Relaxed structures from a DFT study of the Σ13 (431)[-111] symmetric tilt grain boundary in CsCl-type NiAl

They can include metastable forms and reference structures, such as a clean host or a free molecule. Learned potentials proposed many of the starting structures, and made any amorphous part.

One form of the boundary (44 Al and 44 Ni atoms), relaxed in r2SCAN:
88
Lattice="4.9602 0 0 -1.6534 8.4307 0 0 0 25.1911" pbc="T T T"
Ni -0.787 6.096 0.246
Al 1.685 6.107 0.284
Ni 0.78 8.352 0.82
Al 3.284 8.353 0.773
Al 1.646 2.224 1.411
Ni 4.134 2.207 1.356
Al 3.281 4.421 1.913
Ni 0.761 4.466 1.861
Ni 2.598 6.759 2.548
Al 0.067 6.799 2.592
Ni 0.734 0.63 2.931
Al 3.267 0.571 2.955
Al 0.053 2.788 3.84
Ni 2.554 2.738 3.923
Ni -0.732 5.065 3.978
Al 1.706 5.052 3.98
Al 1.633 0.704 5.095
Ni 4.084 0.745 5.121
Al 3.272 6.935 5.175
Ni 0.795 6.799 5.381
Al 3.325 4.178 5.913
Ni 0.864 4.214 5.994
Al -0.02 2.133 6.805
Ni 2.449 2.138 6.825
Ni -0.889 8.221 7.16
Al 1.599 8.221 7.193
Al -0.05 5.897 7.601
Ni 2.417 5.886 7.6
Ni 0.898 3.685 8.44
Al 3.34 3.678 8.482
Ni 4.076 1.353 8.944
Al 1.608 1.368 8.954
Ni 0.789 7.514 9.397
Al 3.272 7.507 9.397
Ni -0.771 5.317 10
Al 1.681 5.302 10.023
Al 0 3.004 10.623
Ni 2.456 2.993 10.646
Ni 0.785 0.701 11.151
Al 3.275 0.706 11.154
Al 0.031 6.892 11.71
Ni 2.513 6.89 11.691
Al 3.343 4.63 12.243
Ni 0.873 4.63 12.325
Ni 4.094 2.335 12.842
Al 1.621 2.324 12.879
Al 0.023 0.078 13.368
Ni 2.527 0.079 13.416
Ni -0.827 6.224 13.952
Al 1.661 6.207 14.006
Al 0.026 4.01 14.508
Ni 2.546 3.965 14.457
Ni 0.708 1.671 15.144
Al 3.24 1.632 15.188
Ni 2.573 7.8 15.527
Al 0.039 7.86 15.55
Al 3.254 5.643 16.436
Ni 0.753 5.693 16.518
Al 1.601 3.379 16.575
Ni 4.039 3.366 16.573
Ni -0.777 7.686 17.716
Al 1.674 7.727 17.691
Al 0.034 1.496 17.77
Ni 2.511 1.632 17.976
Al -0.019 4.252 18.509
Ni 2.443 4.216 18.59
Ni 0.858 6.292 19.42
Al 3.326 6.297 19.401
Al 1.708 0.209 19.789
Ni 4.195 0.21 19.756
Ni 0.89 2.545 20.196
Al 3.356 2.534 20.197
Ni 2.409 4.745 21.035
Al -0.033 4.753 21.077
Ni -0.769 7.078 21.54
Al 1.699 7.063 21.549
Al 0.035 0.923 21.992
Ni 2.518 0.917 21.992
Al 1.625 3.128 22.619
Ni 4.078 3.114 22.595
Ni 0.851 5.437 23.241
Al 3.307 5.426 23.219
Al 0.031 7.725 23.749
Ni 2.522 7.73 23.747
Ni 0.794 1.541 24.286
Al 3.276 1.539 24.306
Al -0.037 3.8 24.839
Ni 2.434 3.801 24.921

One form of the boundary (44 Al and 44 Ni atoms), relaxed in r2SCAN:
88
Lattice="4.9602 0 0 -1.6534 8.4307 0 0 0 25.2593" pbc="T T T"
Al -0.39 7.46 0.275
Ni 2.089 7.459 0.277
Ni 0.441 1.309 0.822
Al 2.915 1.298 0.831
Al -0.442 3.565 1.322
Ni 2.027 3.566 1.334
Al 1.202 5.833 1.921
Ni 3.675 5.814 1.903
Al 2.943 8.114 2.504
Ni 0.465 8.116 2.566
Al 1.277 1.968 3.06
Ni 3.77 1.974 3.081
Al 2.799 4.19 3.547
Ni 0.29 4.177 3.57
Ni 2.063 6.46 4.14
Al -0.45 6.525 4.179
Al 3.083 0.282 4.719
Ni 0.579 0.412 4.711
Ni 2.052 2.624 5.321
Al -0.456 2.625 5.512
Ni 3.461 4.847 5.69
Al 0.985 4.918 5.702
Al 1.811 0.702 6.848
Ni 4.288 0.632 6.86
Al -1.283 6.84 7.037
Ni 1.225 6.839 7.229
Al 2.256 4.497 7.83
Ni -0.248 4.628 7.839
Ni 2.889 2.245 8.41
Al 0.376 2.31 8.371
Ni -0.537 8.393 8.979
Al 1.972 8.405 9.003
Al 0.451 6.183 9.49
Ni 2.944 6.189 9.468
Ni 1.292 3.901 9.984
Al 3.77 3.899 10.045
Al 2.029 1.617 10.628
Ni 4.502 1.599 10.646
Al -1.269 7.781 11.228
Ni 1.2 7.782 11.216
Ni -0.386 5.524 11.727
Al 2.088 5.513 11.719
Al 0.437 3.245 12.275
Ni 2.916 3.244 12.273
Ni 1.218 0.971 12.906
Al 3.696 0.971 12.905
Al 0.392 7.133 13.46
Ni 2.866 7.122 13.452
Ni 1.28 4.864 13.963
Al 3.749 4.865 13.951
Ni -0.368 2.616 14.533
Al 2.105 2.598 14.551
Al 0.364 0.317 15.134
Ni 2.842 0.314 15.195
Ni -0.464 6.457 15.711
Al 2.029 6.463 15.69
Al 0.508 4.241 16.177
Ni 3.017 4.253 16.2
Al 3.757 1.905 16.808
Ni 1.244 1.971 16.769
Ni 2.728 8.018 17.341
Al 0.224 8.149 17.349
Ni 1.255 5.807 17.95
Al 3.763 5.806 18.142
Al 2.322 3.513 18.332
Ni -0.154 3.584 18.32
Al 1.495 7.728 19.477
Ni -0.981 7.799 19.489
Al 4.589 1.591 19.667
Ni 2.081 1.592 19.859
Ni 3.555 3.803 20.468
Al 1.051 3.933 20.46
Al 2.93 6.121 21.001
Ni 0.417 6.186 21.04
Al 1.335 0.025 21.632
Ni 3.844 0.038 21.609
Ni 0.363 2.242 22.098
Al 2.856 2.247 22.119
Ni 2.015 4.53 22.613
Al -0.463 4.532 22.675
Ni -1.195 6.832 23.276
Al 1.278 6.813 23.258
Ni 2.106 0.649 23.845
Al 4.576 0.65 23.857
Al 1.219 2.917 24.349
Ni 3.692 2.906 24.357
Ni 0.391 5.187 24.903
Al 2.87 5.186 24.904

One form of the boundary (44 Al and 44 Ni atoms), relaxed in r2SCAN:
88
Lattice="4.9602 0 0 -1.6534 8.4307 0 0 0 25.3707" pbc="T T T"
Ni -0.979 5.416 -0.001
Ni 0.703 7.671 0.618
Al 3.172 7.679 0.609
Al 1.462 1.496 1.103
Ni 3.934 1.505 1.102
Al 3.093 3.793 1.601
Ni 0.609 3.793 1.65
Al -0.152 6.085 2.282
Ni 2.324 6.066 2.293
Ni -0.956 8.297 2.91
Al 1.544 8.296 2.862
Ni 2.352 2.163 3.244
Al -0.138 2.193 3.312
Ni 3.802 4.487 3.756
Al 1.32 4.397 3.922
Ni 0.759 6.679 4.598
Al 3.23 6.682 4.892
Al 1.664 0.559 5.006
Ni 4.168 0.654 4.983
Al 3.088 2.884 5.439
Ni -0.431 4.817 6.023
Ni 1.983 4.875 6.104
Al 0.517 2.679 6.518
Ni 0.878 0.425 7.232
Al 3.397 0.53 7.164
Al 0.312 6.604 7.362
Ni 2.782 6.673 7.592
Al 3.413 4.277 8.069
Ni 0.92 4.346 8.272
Al 1.819 2.046 8.819
Ni 4.317 2.07 8.835
Ni 0.938 8.162 9.265
Al -1.525 8.202 9.376
Ni -0.614 5.947 9.798
Al 1.863 5.958 9.821
Ni 2.67 3.69 10.371
Al 0.177 3.681 10.464
Al 3.432 1.381 11.026
Ni 0.939 1.38 11.054
Al 0.185 7.557 11.549
Ni 2.668 7.547 11.576
Ni 1.058 5.3 12.079
Al 3.516 5.295 12.08
Al 1.822 3.016 12.682
Ni 4.286 3.015 12.684
Al 0.135 0.751 13.294
Ni 2.603 0.76 13.303
Ni -0.627 6.925 13.787
Al 1.845 6.934 13.788
Al 0.214 4.638 14.286
Ni 2.697 4.638 14.335
Al 3.459 2.346 14.968
Ni 0.983 2.365 14.978
Al 1.763 0.135 15.548
Ni 4.262 0.134 15.595
Ni 0.955 6.268 15.929
Al 3.445 6.238 15.997
Ni -0.496 3.944 16.441
Al 1.987 4.034 16.607
Ni 2.548 1.751 17.284
Al 0.076 1.749 17.577
Ni -0.861 7.777 17.669
Al 1.643 7.871 17.691
Al 0.219 5.547 18.124
Ni 3.738 3.614 18.708
Ni 1.323 3.556 18.789
Al 2.79 5.752 19.204
Al -0.09 7.901 19.85
Ni 2.429 8.006 19.917
Al 2.994 1.827 20.047
Ni 0.525 1.758 20.278
Al -0.107 4.153 20.754
Ni 2.386 4.085 20.958
Ni -1.01 6.36 21.52
Al 1.488 6.384 21.504
Ni 2.368 0.269 21.951
Al 4.832 0.229 22.061
Al 1.444 2.473 22.506
Ni 3.921 2.484 22.483
Ni 0.637 4.741 23.056
Al 3.13 4.75 23.149
Al -0.125 7.049 23.711
Ni 2.368 7.051 23.74
Al 3.122 0.874 24.234
Ni 0.639 0.884 24.261
Al -0.209 3.136 24.765
Ni 2.248 3.131 24.764
Al 1.485 5.414 25.368

One form of the boundary (88 Al and 88 Ni atoms), relaxed in r2SCAN:
176
Lattice="9.9204 0 0 3.3068 8.4307 0 0 0 25.3238" pbc="T T T"
Ni 3.846 5.67 0.127
Al 6.307 5.678 0.134
Ni 8.792 5.667 0.068
Al 11.273 5.677 0.095
Al 7.974 7.928 0.693
Ni 10.47 7.93 0.721
Al 12.955 7.945 0.689
Ni 5.502 7.918 0.786
Al 1.367 1.783 1.235
Ni 3.843 1.789 1.246
Al 6.314 1.789 1.183
Ni 8.798 1.793 1.199
Al 2.972 4.055 1.739
Al 7.921 4.058 1.718
Ni 10.386 4.064 1.746
Ni 5.442 4.052 1.828
Ni 12.115 6.309 2.337
Ni 7.137 6.305 2.428
Al 9.578 6.368 2.371
Al 4.656 6.33 2.469
Al 8.068 0.082 2.93
Ni 0.609 0.184 2.934
Ni 5.55 0.229 2.871
Al 3.104 0.114 2.966
Ni 7.171 2.39 3.339
Ni 2.221 2.486 3.433
Al 9.667 2.46 3.441
Al 4.662 2.468 3.547
Ni 3.569 4.694 3.949
Ni 8.573 4.687 3.888
Al 11.023 4.809 3.923
Al 6.131 4.681 4.087
Ni 4.205 0.695 5.044
Al 6.618 0.68 5.006
Al 1.696 0.805 5.037
Ni 9.112 0.766 5.033
Al 3.435 6.917 5.083
Al 8.378 6.787 5.192
Ni 5.893 6.961 5.154
Al 7.996 2.943 5.533
Ni 10.952 6.94 5.476
Ni 9.653 4.742 6.083
Ni 4.571 4.752 6.128
Al 2.159 4.686 6.16
Ni 7.037 4.891 6.212
Ni 2.857 2.398 6.531
Al 5.324 2.496 6.545
Al 10.278 2.42 6.648
Ni 0.978 0.096 7.172
Al 3.48 0.087 7.152
Ni 5.927 0.095 7.18
Al 8.434 0.2 7.181
Al 5.34 6.332 7.645
Al 10.259 6.342 7.744
Ni 2.838 6.383 7.702
Ni 7.829 6.414 7.839
Al 8.534 4.044 8.18
Al 3.625 4.044 8.281
Ni 11.048 4.04 8.281
Ni 6.06 4.069 8.315
Al 1.944 1.763 8.813
Ni 4.42 1.762 8.784
Al 6.888 1.789 8.814
Ni 9.372 1.763 8.907
Al 3.601 7.947 9.432
Ni 6.073 7.939 9.393
Ni 11.044 7.976 9.414
Al 8.57 7.971 9.466
Ni 4.454 5.691 9.926
Al 11.888 5.685 9.946
Al 6.931 5.681 9.967
Ni 9.413 5.68 9.969
Ni 2.756 3.397 10.477
Al 5.25 3.391 10.502
Ni 7.731 3.399 10.479
Al 10.209 3.406 10.524
Ni 1.11 1.129 11.098
Al 3.59 1.134 11.085
Ni 6.07 1.138 11.124
Al 8.544 1.132 11.139
Al 5.273 7.301 11.645
Ni 7.757 7.297 11.667
Al 10.235 7.312 11.673
Ni 12.723 7.28 11.654
Al 3.613 5.02 12.164
Ni 6.105 5.01 12.175
Al 8.571 5.017 12.201
Ni 11.05 5.039 12.194
Ni 4.435 2.764 12.73
Al 1.954 2.754 12.757
Al 6.92 2.753 12.796
Ni 9.381 2.761 12.789
Al 0.272 0.485 13.351
Ni 2.757 0.501 13.383
Al 5.253 0.503 13.355
Ni 7.725 0.513 13.448
Al 6.913 6.642 13.845
Ni 4.429 6.638 13.861
Ni 9.384 6.642 13.908
Al 11.86 6.648 13.897
Ni 2.841 4.367 14.408
Al 5.306 4.373 14.38
Al 10.255 4.376 14.401
Ni 7.785 4.379 14.49
Ni 1.112 2.122 14.999
Al 3.649 2.063 15.033
Ni 6.09 2.125 15.09
Al 8.571 2.1 15.131
Ni 7.678 8.202 15.532
Ni 12.618 8.246 15.595
Al 5.159 8.349 15.591
Al 10.124 8.317 15.628
Ni 6.056 6.041 16.001
Ni 11.006 5.945 16.095
Al 3.56 5.971 16.103
Al 8.565 5.963 16.209
Ni 4.654 3.743 16.55
Al 2.204 3.621 16.584
Ni 9.659 3.737 16.611
Al 7.096 3.75 16.749
Al 9.792 1.514 17.745
Al 11.531 7.626 17.698
Ni 4.115 7.665 17.695
Ni 9.023 7.736 17.706
Al 6.609 7.751 17.668
Ni 7.334 1.469 17.815
Al 4.85 1.644 17.854
Ni 2.275 1.49 18.138
Al 5.231 5.488 18.195
Ni 3.575 3.688 18.745
Ni 8.656 3.679 18.79
Al 11.068 3.745 18.822
Ni 6.19 3.54 18.874
Al 7.903 5.935 19.207
Ni 10.37 6.033 19.193
Al 2.949 6.01 19.31
Al 4.793 8.231 19.843
Ni 7.3 8.336 19.842
Al 9.747 8.343 19.814
Ni 12.249 8.335 19.834
Al 7.888 2.099 20.307
Ni 10.389 2.047 20.363
Al 2.968 2.089 20.406
Ni 5.399 2.017 20.5
Al 4.693 4.387 20.842
Ni 2.179 4.391 20.943
Al 9.602 4.387 20.943
Ni 7.168 4.361 20.977
Ni 8.807 6.669 21.446
Al 6.339 6.641 21.476
Al 11.283 6.668 21.475
Ni 3.856 6.668 21.569
Ni 2.183 0.455 22.076
Al 4.657 0.459 22.128
Ni 7.154 0.492 22.054
Al 9.626 0.484 22.094
Al 1.34 2.746 22.608
Al 6.296 2.75 22.629
Ni 8.773 2.74 22.588
Ni 3.814 2.751 22.631
Ni 5.496 5.031 23.141
Ni 10.471 5.034 23.139
Al 3.018 5.025 23.186
Al 7.977 5.039 23.164
Al 9.637 7.296 23.747
Al 4.683 7.299 23.801
Ni 7.157 7.293 23.786
Ni 12.117 7.302 23.76
Al 2.993 1.119 24.335
Ni 5.47 1.133 24.328
Al 7.954 1.13 24.307
Ni 0.504 1.15 24.316
Ni 7.122 3.421 24.837
Al 9.614 3.41 24.826
Ni 2.178 3.391 24.856
Al 4.656 3.414 24.863

The cleaved cell (44 Al and 44 Ni atoms), relaxed in r2SCAN:
88
Lattice="4.9602 0 0 -1.6534 8.4307 0 0 0 38.1911" pbc="T T F"
Al 3.305 3.535 7.002
Ni 0.774 3.478 7.14
Al 1.675 1.298 7.372
Ni 4.151 1.329 7.592
Al 3.364 7.505 7.927
Ni 0.891 7.584 8.107
Al 1.693 5.275 8.428
Ni -0.745 5.275 8.536
Al -0.026 2.946 9.23
Ni 2.432 2.953 9.226
Ni 0.861 0.692 9.729
Al 3.331 0.707 9.721
Ni 2.525 6.839 10.195
Al 0.044 6.851 10.241
Al 3.345 4.598 10.748
Ni 0.884 4.583 10.831
Al 1.621 2.294 11.471
Ni 4.095 2.301 11.454
Al 0.03 0.048 11.902
Ni 2.533 0.052 11.935
Ni -0.855 6.194 12.443
Al 1.643 6.177 12.522
Al 0.03 4.001 13.044
Ni 2.555 3.961 12.979
Ni 0.675 1.627 13.763
Al 3.204 1.6 13.776
Ni 2.539 7.77 14.032
Al 0.015 7.803 14.051
Al 3.25 5.655 14.968
Al 1.585 3.403 15.101
Ni 4.022 3.38 15.106
Ni 0.756 5.706 15.094
Ni -0.804 7.742 16.222
Al 1.654 7.771 16.203
Al 0.013 1.554 16.356
Ni 2.485 1.657 16.482
Al -0.032 4.285 17.037
Ni 2.432 4.245 17.115
Ni 0.842 6.332 17.934
Al 3.313 6.335 17.909
Al 1.687 0.241 18.309
Ni 4.171 0.236 18.283
Ni 0.867 2.578 18.731
Al 3.336 2.563 18.723
Al -0.044 4.789 19.594
Ni 2.396 4.781 19.553
Ni -0.785 7.109 20.059
Al 1.685 7.091 20.069
Ni 2.51 0.945 20.516
Al 0.026 0.952 20.518
Ni 4.086 3.147 21.119
Al 1.625 3.158 21.139
Al 3.304 5.456 21.73
Ni 0.846 5.458 21.754
Al 0.023 7.753 22.271
Ni 2.513 7.759 22.269
Ni 0.793 1.575 22.823
Al 3.284 1.571 22.822
Al -0.018 3.836 23.395
Ni 2.459 3.837 23.408
Ni -0.812 6.115 23.951
Al 1.663 6.121 23.967
Ni 0.807 8.391 24.514
Al 3.293 8.384 24.512
Al 1.639 2.229 25.082
Ni 4.115 2.234 25.085
Ni 0.824 4.498 25.663
Al 3.309 4.499 25.652
Al -0.008 6.755 26.206
Ni 2.47 6.758 26.21
Ni 0.806 0.596 26.733
Al 3.29 0.6 26.743
Ni 2.516 2.877 27.343
Al 0.02 2.883 27.356
Ni -0.806 5.118 27.925
Al 1.668 5.135 27.906
Ni 0.832 7.403 28.425
Al 3.309 7.421 28.425
Al 1.625 1.239 28.94
Ni 4.097 1.261 28.954
Ni 0.876 3.553 29.605
Al 3.324 3.563 29.728
Ni 2.518 5.869 30.031
Al 0.03 5.788 30.22
Ni -0.83 8.048 30.562
Al 1.654 8.015 30.777
Ni 2.416 1.764 31.029
Al -0.013 1.83 31.189
